Relaxed point defects in CaGa2O4 (P21/c)

Each is one defect in a periodic cell, named by the atoms that it adds and removes. Nearby atoms may have rearranged, and its site needn't be the most stable one. Unless it was free, the lattice is the bulk crystal's, which may come from another functional.

One interstitial Ca atom (Ca17Ga32O64, charge +2), loosely relaxed in r2SCAN:
113
Lattice="7.9676 -8.8062 -0.0122 -7.9676 -8.8062 0.0122 -7.0864 0 -10.5387" pbc="T T T"
O -5.172 -13.999 -10.125
O -11.264 -9.819 -10.073
O -5.461 -8.261 -10.108
O -4.746 -5.2 -10.112
O -3.213 -10.625 -10.015
O -13.514 -8.175 -9.991
O -6.135 -11.095 -9.877
O -5.954 -2.387 -9.759
Ga -1.625 -9.733 -9.469
Ga -4.837 -9.882 -9.419
Ga -9.573 -9.673 -9.33
Ca -7.327 -15.714 -9.164
Ga -12.907 -9.775 -9.241
Ga -9.254 -12.762 -9.13
Ga -5.998 -12.719 -9.063
Ca -7.16 -7.044 -9.063
Ga -8.745 -3.843 -9.098
Ca -3.519 -6.92 -8.958
Ga -5.587 -4.023 -8.991
O -7.615 -13.438 -8.613
Ca -11.569 -7.143 -8.623
O -1.464 -8.151 -8.49
O -10.128 -4.986 -8.461
O -7.261 -4.712 -8.541
O -9.41 -8.071 -8.398
O -1.038 -11.045 -8.267
O -9.333 -11.116 -8.233
O -2.342 -5.119 -8.192
O -4.28 -9.359 -7.719
O -5.682 -15.481 -7.507
O -12.348 -9.303 -7.519
O -5.384 -6.685 -7.47
O -5.179 -12.45 -7.416
O -5.031 -3.66 -7.24
O -7.077 -9.08 -7.141
O 0.777 -9.229 -6.975
Ca -3.086 -11.139 -6.908
Ga -1.758 -14.199 -6.662
Ga -5.431 -8.379 -6.653
Ga -0.875 -8.434 -6.735
Ga -8.715 -8.343 -6.681
Ca 0.662 -11.488 -6.584
Ca -7.495 -11.337 -6.587
Ga 2.305 -8.303 -6.618
Ca -3.153 -2.297 -6.608
Ga -5.067 -14.048 -6.485
Ga -1.755 -5.425 -6.462
Ga -4.971 -5.298 -6.33
O -3.407 -14.879 -6.186
O -8.502 -6.634 -6.075
O -0.58 -6.756 -6.012
O -1.209 -12.645 -5.807
O -9.615 -9.595 -5.693
O -1.894 -9.517 -5.661
O -1.226 -3.806 -5.692
O -3.346 -5.737 -5.6
O -3.743 -11.963 -4.925
O -5.211 -8.167 -4.851
O -5.847 -13.887 -4.817
O 2.482 -8.078 -4.809
O -5.881 -5.052 -4.715
O -6.503 -10.937 -4.505
O 1.429 -11.055 -4.447
O -3.673 -2.831 -4.35
Ga -2.119 -12.393 -4.193
Ga -5.327 -12.264 -4.046
Ga -2.013 -3.644 -4.028
Ca -3.936 -15.398 -3.909
Ga -9.425 -9.392 -3.883
Ga -1.665 -9.314 -3.861
Ca 0.437 -6.381 -3.949
Ca -7.755 -6.213 -3.933
Ga -5.32 -3.499 -3.867
Ga 1.629 -9.357 -3.81
Ga -6.225 -9.259 -3.781
Ca -4.021 -6.556 -3.623
O -7.883 -8.473 -3.545
O -0.018 -8.627 -3.353
O -2.06 -14.029 -3.278
O -1.913 -5.234 -3.08
O -1.723 -11.004 -3.045
O 5.242 -8.383 -2.985
O -1.418 -2.214 -2.993
O -2.817 -8.326 -2.793
O -4.726 -12.564 -2.319
O 2.234 -6.565 -2.283
O -6.062 -6.625 -2.234
O 2.333 -9.617 -2.099
O -4.918 -3.924 -2.062
O 0.151 -12.94 -1.975
O -5.633 -9.522 -2.02
O 0.559 -4.219 -1.902
Ca 4.471 -10.622 -1.813
Ga -1.515 -13.658 -1.524
Ca -3.576 -10.753 -1.547
Ga -1.043 -4.945 -1.462
Ga 1.624 -13.812 -1.422
Ca 0.063 -10.626 -1.436
Ga 2.188 -4.922 -1.38
Ga 5.811 -7.903 -1.272
Ca 0.228 -1.947 -1.344
Ga 2.497 -8.004 -1.18
Ga -2.249 -7.796 -1.105
Ga -5.484 -7.942 -1.034
O -1.116 -15.295 -0.77
O -0.987 -6.558 -0.613
O 6.414 -9.498 -0.51
O -3.879 -7.037 -0.5
O -2.351 -12.481 -0.396
O -1.628 -9.408 -0.406
O 4.176 -7.779 -0.442
O -1.905 -3.669 -0.405
Ca -3.915 -4.656 -0.068

One interstitial Ga atom (Ca16Ga33O64, charge +3), loosely relaxed in r2SCAN:
113
Lattice="7.9676 -8.8062 -0.0122 -7.9676 -8.8062 0.0122 -7.0864 0 -10.5387" pbc="T T T"
O -11.36 -9.67 -10.296
O -2.951 -9.907 -10.248
O -13.616 -8.145 -10.185
O -5.349 -8.187 -10.081
O -4.959 -5.216 -10.088
O -5.111 -14.072 -9.999
O -5.7 -11.112 -9.972
O -6.006 -2.345 -9.785
Ga -4.624 -9.752 -9.397
Ga -1.31 -9.594 -9.448
Ga -9.669 -9.537 -9.392
Ga -12.989 -9.724 -9.287
Ga -8.984 -3.869 -9.176
Ga -9.156 -12.664 -9.118
Ca -7.102 -6.955 -9.15
Ga -5.755 -12.653 -9.014
Ca -3.508 -6.802 -8.979
Ga -5.754 -3.989 -8.986
Ca -7.238 -15.49 -8.937
Ca -11.456 -6.64 -8.919
O -7.432 -4.667 -8.585
O -7.478 -13.181 -8.533
O -1.318 -7.997 -8.512
O -9.444 -7.975 -8.438
O -2.272 -13.662 -8.267
O -9.455 -11.007 -8.322
O -1.076 -11.018 -8.327
O -2.226 -5.074 -8.241
O -4.235 -9.36 -7.629
O -12.293 -9.314 -7.639
O -5.464 -15.425 -7.491
O -5.415 -6.688 -7.495
O -5.092 -12.394 -7.297
O -5.089 -3.658 -7.27
O -7.103 -9.113 -7.138
O 0.885 -9.105 -7.14
Ca -3.045 -11.138 -6.79
Ga -5.474 -8.364 -6.66
Ga -8.739 -8.327 -6.735
Ga -0.765 -8.347 -6.736
Ga 2.461 -8.281 -6.652
Ga -1.716 -14.171 -6.566
Ca -7.457 -11.373 -6.601
Ca 0.603 -11.378 -6.609
Ca -3.166 -2.264 -6.642
Ga -1.75 -5.402 -6.481
Ga -4.98 -14.008 -6.386
Ga -4.975 -5.295 -6.373
O -0.479 -6.658 -6.065
O -8.48 -6.652 -6.045
O -3.337 -14.675 -5.86
O -1.146 -12.619 -5.708
O -1.684 -9.546 -5.695
O -3.348 -5.847 -5.703
O -1.259 -3.764 -5.733
O -9.604 -9.528 -5.64
O -5.852 -13.812 -4.768
O -5.401 -8.094 -4.821
O 2.608 -8.113 -4.845
O -3.703 -11.715 -4.651
O -5.851 -5.071 -4.749
O 1.42 -11.002 -4.456
O -3.704 -2.843 -4.461
O -6.59 -10.925 -4.441
Ga -2.075 -12.406 -4.122
Ga -2.062 -3.63 -4.074
Ga -5.345 -12.213 -3.972
Ca -7.704 -6.087 -3.999
Ga -1.568 -9.382 -3.873
Ca 0.364 -6.262 -3.88
Ga -5.35 -3.485 -3.932
Ca -3.969 -15.357 -3.764
Ga -9.555 -9.376 -3.826
Ga 1.682 -9.301 -3.801
Ga -6.343 -9.246 -3.783
Ca -4.001 -6.511 -3.619
O 0.016 -8.569 -3.364
O -1.967 -14.03 -3.197
O -8.009 -8.403 -3.237
O -1.984 -5.254 -3.174
O -1.532 -11.044 -2.993
O -1.5 -2.217 -2.991
O -2.842 -8.453 -2.854
O 5.122 -8.422 -2.911
O 2.106 -6.612 -2.328
O -4.893 -12.536 -2.198
O -4.804 -4.078 -2.234
O 2.376 -9.609 -2.084
O -6.128 -6.811 -2.002
O 0.406 -4.406 -2.032
O 0.399 -13.045 -1.912
O -6.007 -9.472 -1.934
Ca 4.383 -10.989 -1.704
Ca -3.4 -10.955 -1.57
Ga -1.268 -13.704 -1.506
Ga -1.264 -4.998 -1.476
Ca 0.223 -10.688 -1.402
Ga 2.038 -5.012 -1.372
Ca 0.15 -2.283 -1.372
Ga 1.944 -13.855 -1.277
Ga -7.565 -8.007 -1.33
Ga 2.552 -7.984 -1.187
Ga -2.076 -7.886 -1.238
Ga 5.627 -7.882 -1.232
Ga -5.02 -8.197 -0.953
O -0.903 -15.46 -0.875
O -0.878 -6.621 -0.738
O -3.661 -7.059 -0.617
O 4.14 -7.119 -0.626
O 6.809 -9.215 -0.54
O -1.944 -3.604 -0.465
O -2.176 -12.567 -0.409
O -1.594 -9.492 -0.422

One interstitial Ga atom (Ca16Ga33O64, charge +1), loosely relaxed in r2SCAN:
113
Lattice="7.9676 -8.8062 -0.0122 -7.9676 -8.8062 0.0122 -7.0864 0 -10.5387" pbc="T T T"
Ga -3.368 -12.352 -10.403
O -3.217 -10.278 -10.213
O -5.423 -14.258 -10.103
O -13.496 -8.254 -10.094
O -5.437 -8.174 -10.095
O -4.841 -5.14 -10.095
O -11.237 -10.184 -10.013
O -6.072 -11.092 -9.843
O -6.071 -2.286 -9.711
Ga -1.556 -9.687 -9.477
Ga -4.869 -9.789 -9.39
Ga -9.6 -9.627 -9.363
Ca -7.173 -15.638 -9.195
Ga -12.853 -9.775 -9.249
Ga -5.82 -12.757 -9.056
Ga -9.099 -12.655 -9.132
Ca -7.174 -6.977 -9.114
Ga -8.94 -3.944 -9.063
Ca -3.492 -6.768 -9.046
Ga -5.701 -3.94 -9.019
Ca -11.521 -6.79 -8.898
O -7.355 -4.683 -8.596
O -7.504 -13.322 -8.483
O -1.457 -8.09 -8.537
O -9.44 -8.017 -8.443
O -1.157 -11.063 -8.306
O -2.272 -5.006 -8.274
O -2.178 -13.853 -8.227
O -9.213 -11.023 -8.227
O -4.272 -9.372 -7.695
O -5.52 -15.446 -7.508
O -12.297 -9.314 -7.535
O -5.376 -6.632 -7.508
O -5.102 -12.445 -7.35
O -5.094 -3.609 -7.268
O -7.056 -9.021 -7.22
O 0.829 -9.122 -7.05
Ca -3.092 -11.144 -6.819
Ga -0.837 -8.359 -6.784
Ca -7.412 -11.342 -6.675
Ga -8.713 -8.322 -6.75
Ga -5.426 -8.319 -6.692
Ca -3.105 -2.273 -6.678
Ca 0.619 -11.383 -6.624
Ga 2.415 -8.275 -6.639
Ga -1.744 -14.221 -6.465
Ga -1.723 -5.35 -6.541
Ga -5.027 -14.042 -6.404
Ga -4.976 -5.236 -6.365
O -0.57 -6.688 -6.062
O -8.48 -6.679 -5.97
O -3.393 -14.713 -5.832
O -1.157 -12.614 -5.722
O -9.564 -9.566 -5.71
O -1.789 -9.516 -5.718
O -3.324 -5.697 -5.711
O -1.202 -3.749 -5.734
O -5.202 -8.113 -4.892
O -5.916 -13.814 -4.796
O 2.567 -8.041 -4.828
O -3.704 -11.777 -4.744
O -5.807 -5.005 -4.703
O -6.493 -10.898 -4.565
O 1.457 -10.982 -4.491
O -3.649 -2.763 -4.379
Ga -2.078 -12.374 -4.127
Ga -1.972 -3.554 -4.071
Ga -5.337 -12.217 -4.033
Ga -9.342 -9.304 -3.921
Ga -1.606 -9.313 -3.909
Ca 0.319 -6.294 -3.95
Ca -7.655 -6.171 -3.862
Ga -5.307 -3.423 -3.872
Ga 1.643 -9.279 -3.847
Ga -6.171 -9.246 -3.826
Ca -3.992 -15.314 -3.71
Ca -3.943 -6.511 -3.7
O -7.803 -8.45 -3.44
O 0.005 -8.549 -3.429
O -2.019 -13.99 -3.2
O -1.898 -5.16 -3.144
O -1.615 -10.967 -3.025
O 5.293 -8.34 -3.015
O -1.37 -2.139 -3.032
O -2.744 -8.275 -2.895
O -4.833 -12.584 -2.285
O -5.892 -6.58 -2.282
O 1.988 -6.495 -2.277
O -5.552 -9.558 -2.087
O 2.34 -9.516 -2.128
O 0.336 -13.01 -2.036
O 3.091 -12.538 -2.035
Ca 4.51 -10.454 -2.038
O 0.37 -4.068 -1.69
Ca -3.536 -10.827 -1.561
Ga -1.328 -13.654 -1.498
Ca 0.086 -10.701 -1.406
Ga -1.256 -4.865 -1.42
Ga 1.997 -4.868 -1.352
Ga 1.847 -13.812 -1.348
Ga 5.803 -7.81 -1.288
Ca 0.268 -1.783 -1.343
Ga 2.447 -7.911 -1.198
Ga -2.203 -7.817 -1.177
Ga -5.454 -7.967 -1.121
O -1.023 -15.304 -0.763
O 4.136 -7.359 -0.666
O -1.015 -6.515 -0.667
O 6.371 -9.431 -0.561
O -3.841 -7.301 -0.497
O -2.093 -12.398 -0.413
O -1.604 -9.412 -0.431
O -2.256 -3.688 -0.35

One interstitial Ga atom (Ca16Ga33O64, charge +2, atomic moments summing to 0.7 μB), loosely relaxed in r2SCAN:
113
Lattice="7.9676 -8.8062 -0.0122 -7.9676 -8.8062 0.0122 -7.0864 0 -10.5387" pbc="T T T"
O -3.261 -10.401 -10.217
O -4.798 -13.79 -10.147
O -5.43 -8.173 -10.092
O -4.852 -5.126 -10.074
O -11.216 -10.129 -9.996
O -13.42 -8.15 -10.032
O -6.083 -11.081 -9.864
O -6.051 -2.246 -9.705
Ga -1.606 -9.707 -9.489
Ga -4.887 -9.79 -9.378
Ga -9.549 -9.662 -9.358
Ga -9.125 -12.712 -9.169
Ga -12.836 -9.743 -9.228
Ca -7.29 -15.824 -9.131
Ca -7.155 -6.96 -9.116
Ga -8.983 -3.943 -9.054
Ga -5.907 -12.709 -9.025
Ca -3.511 -6.764 -9.037
Ga -5.721 -3.915 -9.009
Ca -11.477 -6.849 -8.86
O -7.504 -13.539 -8.82
O -7.383 -4.662 -8.612
O -1.503 -8.113 -8.537
O -9.403 -8.039 -8.452
O -1.161 -11.059 -8.31
O -2.249 -13.821 -8.219
O -9.154 -11.086 -8.248
O -2.276 -5.019 -8.241
O -4.252 -9.355 -7.698
O -5.548 -15.408 -7.55
O -12.283 -9.285 -7.508
O -5.379 -6.617 -7.49
O -5.237 -12.406 -7.323
O -5.116 -3.599 -7.251
O 0.821 -9.068 -7.152
O -7.037 -9.005 -7.208
Ca -3.108 -11.159 -6.822
Ga -0.865 -8.375 -6.783
Ga -8.697 -8.307 -6.754
Ga -5.407 -8.306 -6.683
Ga 2.4 -8.239 -6.658
Ca -3.102 -2.284 -6.687
Ca 0.591 -11.35 -6.628
Ca -7.459 -11.24 -6.551
Ga -1.776 -14.21 -6.472
Ga -1.743 -5.361 -6.509
Ga -5.071 -14.024 -6.409
Ga -4.986 -5.223 -6.342
O -0.579 -6.702 -6.074
O -8.513 -6.668 -5.972
O -3.432 -14.718 -5.864
O -1.166 -12.621 -5.718
O -9.49 -9.613 -5.731
O -1.755 -9.566 -5.716
O -3.34 -5.693 -5.681
O -1.203 -3.757 -5.723
O -5.185 -8.113 -4.881
O -5.935 -13.809 -4.787
O -3.718 -11.808 -4.759
O 2.5 -7.998 -4.842
O -5.804 -4.995 -4.659
O 1.467 -10.97 -4.488
O -6.507 -10.883 -4.489
O -3.634 -2.756 -4.366
Ga -2.09 -12.389 -4.123
Ga -1.957 -3.564 -4.052
Ga -5.346 -12.218 -4.018
Ca 0.333 -6.323 -3.959
Ga -9.314 -9.31 -3.937
Ga -1.618 -9.341 -3.902
Ca -7.684 -6.169 -3.881
Ga -5.286 -3.402 -3.879
Ga 1.628 -9.264 -3.848
Ga -6.157 -9.217 -3.795
Ca -3.997 -15.305 -3.731
Ca -3.926 -6.528 -3.683
O -0.015 -8.567 -3.408
O -7.799 -8.43 -3.44
O -2.009 -14.012 -3.202
O -1.881 -5.177 -3.145
O -1.625 -10.992 -3.02
O 5.305 -8.342 -3.037
O -1.365 -2.134 -3.03
O -2.762 -8.314 -2.89
O -4.844 -12.574 -2.275
O -5.911 -6.59 -2.262
O 2.013 -6.483 -2.269
Ca 4.504 -10.398 -2.075
O 2.335 -9.503 -2.14
O 0.306 -12.992 -1.967
O 3.115 -12.511 -1.984
O -5.56 -9.535 -2.049
O 0.362 -4.063 -1.648
Ga -1.364 -13.679 -1.478
Ca -3.541 -10.825 -1.546
Ga 1.825 -13.811 -1.42
Ca 0.101 -10.662 -1.438
Ga -1.236 -4.918 -1.419
Ca 0.279 -1.796 -1.35
Ga 5.822 -7.819 -1.302
Ga 1.995 -4.86 -1.336
Ga 2.443 -7.907 -1.198
Ga -2.175 -7.845 -1.183
Ga -5.401 -7.957 -1.091
O -0.99 -15.333 -0.763
O -0.952 -6.569 -0.697
O 6.356 -9.452 -0.558
O 4.151 -7.453 -0.633
O -3.794 -7.244 -0.518
O -2.219 -12.457 -0.436
O -1.588 -9.442 -0.437
O -2.327 -3.8 -0.356
Ga 3.729 -12.393 -0.018

O in place of one Ca atom (Ca15Ga32O65, charge +2), loosely relaxed in r2SCAN:
112
Lattice="7.9676 -8.8062 -0.0122 -7.9676 -8.8062 0.0122 -7.0864 0 -10.5387" pbc="T T T"
O -11.247 -9.322 -10.357
O -13.722 -8.276 -10.19
O -3.286 -10.286 -10.05
O -5.484 -8.188 -10.059
O -5.026 -5.25 -10.079
O -4.906 -13.85 -10.041
O -10.996 -6.607 -10.03
O -5.698 -2.313 -9.9
O -6.078 -11.091 -9.793
Ga -9.515 -9.404 -9.531
Ga -1.678 -9.626 -9.437
Ga -4.888 -9.776 -9.313
Ga -12.849 -9.612 -9.251
Ca -7.311 -15.765 -9.156
O -3.669 -14.772 -9.246
Ga -9.16 -12.63 -9.237
Ca -7.144 -6.817 -9.213
Ga -9.091 -3.809 -9.229
Ca -3.57 -6.771 -8.997
Ga -5.765 -3.921 -9.042
Ga -5.906 -12.673 -8.937
O -7.554 -13.416 -8.705
O -7.496 -4.541 -8.693
O -9.446 -10.943 -8.498
O -9.11 -7.952 -8.519
O -1.514 -8.025 -8.514
O -1.155 -11.004 -8.318
O -2.324 -4.945 -8.323
O -2.4 -13.497 -8.176
O -4.277 -9.341 -7.613
O -5.667 -15.428 -7.491
O -12.352 -9.388 -7.514
O -5.534 -6.662 -7.501
O -5.206 -12.429 -7.262
O -5.202 -3.65 -7.28
O 0.811 -9.1 -7.207
O -7.048 -9.179 -6.997
Ca -3.123 -11.197 -6.857
Ga -8.69 -8.367 -6.766
Ga -0.837 -8.361 -6.807
Ca -3.131 -2.329 -6.783
Ga 2.382 -8.281 -6.664
Ca 0.523 -11.373 -6.647
Ga -5.467 -8.321 -6.642
Ga -1.786 -5.387 -6.602
Ga -1.83 -14.28 -6.547
Ca -7.478 -11.347 -6.537
Ga -5.048 -14.081 -6.408
Ga -5.059 -5.275 -6.382
O -0.605 -6.696 -6.074
O -8.556 -6.695 -6.01
O -3.393 -5.893 -5.88
O -3.431 -14.676 -5.772
O -1.229 -12.669 -5.787
O -1.676 -9.623 -5.768
O -1.255 -3.797 -5.798
O -9.591 -9.61 -5.738
O -5.888 -13.819 -4.776
O -5.281 -8.107 -4.828
O 2.338 -8.004 -4.828
O -3.691 -11.688 -4.654
O -5.874 -5.068 -4.715
O -3.714 -2.915 -4.648
O -6.554 -10.988 -4.485
O 1.357 -10.952 -4.475
Ga -2.097 -12.483 -4.155
Ga -2.059 -3.581 -4.138
Ga -5.322 -12.241 -3.978
Ga -1.663 -9.496 -3.979
Ca 0.368 -6.248 -4.031
Ga -5.352 -3.426 -4.006
Ga -9.469 -9.354 -3.919
Ca -7.693 -6.265 -3.92
Ga -6.253 -9.299 -3.841
Ga 1.6 -9.284 -3.752
Ca -3.85 -6.602 -3.775
Ca -4.036 -15.333 -3.671
O -7.885 -8.518 -3.411
O -1.881 -5.221 -3.26
O -1.938 -14.074 -3.223
O -0.141 -8.56 -3.215
O -1.515 -11.098 -3.062
O 5.212 -8.348 -3.025
O -1.524 -2.196 -3.039
O -2.769 -8.455 -2.876
O -4.766 -12.712 -2.263
O 1.941 -6.59 -2.26
O -4.863 -3.768 -2.245
O -5.59 -9.696 -2.142
O 2.28 -9.591 -2.064
O -5.374 -6.708 -1.985
O 0.446 -13.278 -1.883
O 0.382 -4.119 -1.802
Ga -1.35 -8.094 -1.691
Ca -3.495 -10.843 -1.65
Ca 4.447 -10.834 -1.64
Ga -1.313 -13.791 -1.485
Ga -1.269 -4.883 -1.524
Ga 2.128 -13.839 -1.408
Ca 0.203 -10.967 -1.403
Ga 1.975 -4.938 -1.355
Ca 0.201 -1.83 -1.373
Ga 5.733 -7.909 -1.295
Ga 2.451 -7.98 -1.145
Ga -5.404 -8.257 -1.013
O -1.032 -6.568 -0.807
O -1.075 -15.421 -0.731
O -1.422 -9.524 -0.555
O 4.108 -7.374 -0.614
O -2.091 -12.439 -0.526
O 6.304 -9.503 -0.518
O -2.281 -3.763 -0.485

O in place of one Ca atom (Ca15Ga32O65, charge -2), loosely relaxed in r2SCAN:
112
Lattice="7.9676 -8.8062 -0.0122 -7.9676 -8.8062 0.0122 -7.0864 0 -10.5387" pbc="T T T"
O -4.738 -13.835 -10.174
O -13.28 -8.216 -10.094
O -5.395 -8.2 -10.084
O -4.92 -5.177 -10.106
O -11.179 -10.367 -10.004
O -3.257 -10.304 -9.999
O -6.048 -2.306 -9.862
O -6.096 -11.095 -9.847
Ga -9.572 -9.671 -9.418
Ga -1.607 -9.666 -9.402
Ga -12.821 -9.807 -9.333
Ga -4.884 -9.821 -9.313
Ga -9.14 -12.695 -9.224
Ca -7.18 -7 -9.192
Ga -9.1 -3.945 -9.158
Ga -5.722 -12.746 -9.119
Ca -11.586 -6.756 -9.068
Ga -5.839 -3.951 -9.086
Ca -3.497 -6.739 -9.002
O -7.446 -13.526 -8.833
O -7.48 -4.739 -8.753
O -9.495 -8.06 -8.492
O -1.726 -8.155 -8.371
O -9.076 -11.077 -8.315
O -1.14 -11.1 -8.312
O -2.317 -4.917 -8.258
O -2.287 -13.843 -8.245
O -12.353 -9.467 -7.571
O -4.445 -9.463 -7.556
O -5.301 -15.481 -7.509
O -5.433 -6.653 -7.537
O -7.614 -13.564 -7.352
O -5.123 -12.422 -7.401
O -5.215 -3.639 -7.352
O -7.174 -8.978 -7.195
O 0.818 -9.133 -7.002
Ca -3.102 -11.156 -6.822
Ga -8.849 -8.325 -6.757
Ga -0.818 -8.333 -6.78
Ca -3.114 -2.415 -6.837
Ga -5.541 -8.3 -6.668
Ga 2.422 -8.301 -6.73
Ca -7.461 -11.317 -6.595
Ca 0.526 -11.339 -6.6
Ga -1.571 -5.326 -6.568
Ga -1.851 -14.182 -6.483
Ga -5.183 -14.03 -6.435
Ga -5.002 -5.236 -6.417
O -8.69 -6.708 -5.912
O -1.232 -12.57 -5.776
O -0.746 -6.789 -5.805
O -3.323 -5.659 -5.808
O -3.483 -14.365 -5.688
O -9.66 -9.615 -5.738
O -1.656 -9.639 -5.727
O -1.249 -3.713 -5.675
O -5.335 -8.087 -4.865
O 2.645 -8.093 -4.887
O -6.005 -13.813 -4.78
O -5.958 -5.052 -4.826
O -3.761 -2.861 -4.686
O -3.738 -11.584 -4.638
O -6.545 -10.959 -4.513
O 1.378 -10.975 -4.453
Ga -2.117 -12.35 -4.162
Ga -2.163 -3.608 -4.1
Ga -5.341 -12.254 -4.029
Ga -5.37 -3.47 -4.034
Ga -9.537 -9.398 -3.918
Ga -1.495 -9.36 -3.939
Ga -6.225 -9.3 -3.82
Ga 1.761 -9.287 -3.833
Ca -3.937 -6.501 -3.765
Ca -7.74 -6.34 -3.762
Ca 0.272 -6.304 -3.827
Ca -3.983 -15.304 -3.72
O -7.911 -8.647 -3.423
O -1.974 -13.941 -3.253
O 0.096 -8.613 -3.337
O -1.956 -5.201 -3.163
O -1.56 -10.995 -3.019
O -2.677 -8.283 -3.019
O 5.225 -8.32 -3.024
O -1.607 -2.214 -2.998
O -4.798 -12.682 -2.302
O -5.875 -6.595 -2.309
O 2.062 -6.59 -2.258
O -4.76 -3.892 -2.34
O -5.542 -9.601 -2.113
O 2.432 -9.587 -2.094
O 0.429 -12.959 -1.896
O 0.393 -4.166 -1.863
Ca -3.52 -10.893 -1.618
Ca 4.432 -10.902 -1.572
Ga -1.235 -13.716 -1.545
Ca 0.186 -10.667 -1.467
Ga -1.265 -4.89 -1.454
Ga 2.027 -13.764 -1.421
Ga 2.002 -4.94 -1.373
Ca 0.145 -1.847 -1.412
Ga -2.138 -7.862 -1.294
Ga 5.849 -7.87 -1.302
O -0.811 -15.444 -1.248
Ga -5.418 -7.988 -1.177
Ga 2.584 -7.987 -1.162
O -0.92 -6.579 -0.805
O -3.759 -7.343 -0.635
O 4.224 -7.33 -0.593
O -2.144 -12.534 -0.488
O 6.309 -9.492 -0.512
O -1.571 -9.443 -0.481
O -2.193 -3.708 -0.427

O in place of one Ca atom (Ca15Ga32O65, charge -4), relaxed in r2SCAN:
112
Lattice="7.9676 -8.8062 -0.0122 -7.9676 -8.8062 0.0122 -7.0864 0 -10.5387" pbc="T T T"
O -4.877 -13.867 -10.165
O -11.223 -10.205 -10.086
O -13.306 -8.196 -10.123
O -5.315 -8.249 -10.08
O -4.797 -5.133 -10.122
O -3.247 -10.508 -10.041
O -6.043 -11.118 -9.943
O -6.013 -2.341 -9.907
Ga -1.626 -9.822 -9.412
Ga -9.64 -9.565 -9.407
Ga -4.825 -9.89 -9.337
Ga -12.871 -9.787 -9.336
Ca -7.133 -7.121 -9.235
Ga -9.022 -4.039 -9.19
Ga -5.834 -12.755 -9.075
Ca -11.609 -6.693 -9.1
Ga -5.808 -3.982 -9.089
Ga -9.143 -12.622 -9.031
O -7.412 -4.891 -8.958
Ca -3.238 -6.603 -8.922
O -9.619 -7.957 -8.474
O -7.487 -13.026 -8.364
O -0.998 -11.219 -8.357
O -9.153 -10.87 -8.252
O -2.213 -13.889 -8.242
O -2.293 -8.78 -8.1
O -2.638 -4.405 -8.111
O -1.163 -6.517 -7.964
O -5.348 -6.667 -7.576
O -4.493 -0.695 -7.568
O -5.267 -15.431 -7.501
O -4.81 -9.744 -7.501
O -4.974 -12.469 -7.423
O -7.263 -8.826 -7.295
O -5.401 -3.627 -7.305
O 0.724 -8.948 -7.2
Ca -2.994 -10.925 -6.865
Ga -0.923 -8.097 -6.911
Ca -3.131 -2.447 -6.882
Ca -7.358 -11.264 -6.782
Ga -8.931 -8.27 -6.764
Ga 2.343 -8.247 -6.772
Ga -5.587 -8.295 -6.717
Ga -1.672 -5.445 -6.556
Ga -1.744 -14.139 -6.48
Ca 0.474 -11.107 -6.541
Ga -4.965 -14.008 -6.424
Ga -5.06 -5.233 -6.426
O -8.639 -6.693 -5.864
O -3.396 -5.608 -5.755
O -3.342 -14.453 -5.664
O -1.14 -12.558 -5.736
O -1.419 -9.673 -5.704
O -9.703 -9.566 -5.721
O -1.068 -3.833 -5.735
O -0.932 -6.897 -5.432
O -5.32 -8.082 -4.915
O 2.587 -8.038 -4.914
O -5.884 -13.818 -4.802
O -5.964 -5.049 -4.797
O -3.686 -11.574 -4.714
O -3.674 -2.878 -4.668
O -6.513 -10.935 -4.59
O 1.483 -10.918 -4.45
Ga -2.07 -12.292 -4.156
Ga -2.036 -3.632 -4.187
Ga -5.292 -12.213 -4.088
Ga -5.314 -3.47 -4.059
Ga -1.395 -9.272 -3.953
Ga -9.498 -9.391 -3.917
Ga -6.202 -9.286 -3.858
Ga 1.825 -9.245 -3.78
Ca -3.904 -6.497 -3.754
Ca 0.349 -6.283 -3.793
Ca -3.928 -15.306 -3.713
Ca -7.758 -6.293 -3.703
O -7.878 -8.639 -3.406
O -2.02 -13.867 -3.186
O 0.173 -8.636 -3.164
O -1.944 -5.172 -3.15
O -1.543 -10.938 -3.004
O -2.667 -8.304 -3.022
O 5.283 -8.313 -2.991
O -1.524 -2.229 -3.042
O -4.789 -12.593 -2.332
O -5.874 -6.576 -2.31
O -4.792 -3.881 -2.332
O -5.512 -9.578 -2.15
O 2.185 -6.564 -2.225
O 2.583 -9.537 -2.094
O 0.391 -12.938 -1.936
O 0.446 -4.185 -1.897
Ca 4.479 -10.958 -1.626
Ca -3.471 -10.875 -1.597
Ga -1.264 -13.669 -1.47
Ca 0.205 -10.617 -1.464
Ga -1.211 -4.903 -1.466
Ga 1.977 -13.738 -1.416
Ga 2.077 -4.896 -1.372
Ca 0.196 -1.862 -1.44
O -0.776 -15.411 -1.281
Ga 5.922 -7.878 -1.265
Ga -2.129 -7.848 -1.317
Ga -5.405 -7.976 -1.189
Ga 2.691 -7.959 -1.111
O -0.866 -6.604 -0.859
O -3.749 -7.278 -0.678
O 6.357 -9.502 -0.468
O 4.329 -7.334 -0.515
O -2.157 -12.543 -0.351
O -1.553 -9.383 -0.432
O -2.162 -3.739 -0.449
